Orthorhombic TiMo11 from first principles

The starting structure is a guess, made by putting other elements into another crystal's structure, and relaxing or resizing it with learned potentials.

Method
Structure relaxed by r2SCAN in our DFT code. Also run on that structure: the hybrid HSE06 (our DFT code). Relaxed separately: PBEsol (our DFT code) and the machine-learned potential MACE-MPA-0.

Computing times, on virtual CPUs of a shared AMD EPYC server
Method | k-points | One run
r2SCAN (our DFT code) | 8×8×5 | 1.9 min on 1 CPU
r2SCAN (VASP) | 8×8×5 | not given
PBEsol (our DFT code) | 8×8×5 | 74 s on 1 CPU
r2SCAN (our DFT code, second run) | 8×8×5 | 73 s on 1 CPU
HSE06 (our DFT code) | 8×8×5 | 62 s on 12 CPUs
MACE-MPA-0 | n/a | under 1 s on 1 CPU
One run is the wall time to compute the 12-atom cell from scratch, at fixed geometry with those k-points, plus any analysis of its bands, orbitals and charges, which differs between methods.

HSE06 tends to make a metal's bands too wide and its moments too large, so a GGA is often nearer to measurement. The density of states is a broadened average over interpolated bands, and can be 20% or more from the value at the Fermi level itself.

Structure
The crystal is orthorhombic (Cmmm). Its primitive cell in fractional coordinates:
a, b, c = 7.034, 7.034, 6.305 Å; α, β, γ = 90°, 90°, 143.07°
Ti 0 0 0
Mo 0 0 0.5
Mo 0.6654 0.3346 0
Mo 0.3346 0.6654 0
Mo 0.6673 0.3327 0.5
Mo 0.3327 0.6673 0.5
Mo 0.5 0.5 0.2514
Mo 0.5 0.5 0.7486
Mo 0.8323 0.1677 0.2506
Mo 0.1677 0.8323 0.7494
Mo 0.1677 0.8323 0.2506
Mo 0.8323 0.1677 0.7494

Properties
Property | r2SCAN | HSE06 | PBEsol | MACE-MPA-0
Formation energy (eV/atom) | −0.067 | n/a | −0.071 | −0.069
Volume per atom (Å³) | 15.62 | n/a | 15.30 | 15.70
Bulk modulus (GPa) | n/a | n/a | 265 | 294
Density of states within 0.4 eV of E_F (states/eV per atom) | 0.53 | 0.43 | 0.57 | n/a
Shear modulus (GPa) | n/a | n/a | 118 | 106
Debye temperature from elasticity (K) | n/a | n/a | 462 | 441
Highest phonon at Γ (cm⁻¹) | n/a | n/a | 293 | 275

It has no band gap in r2SCAN, and the states at the Fermi level are mainly Mo d. It has none in HSE06 either.

Stability
At 0 K, PBEsol finds no imaginary vibration at the zone centre.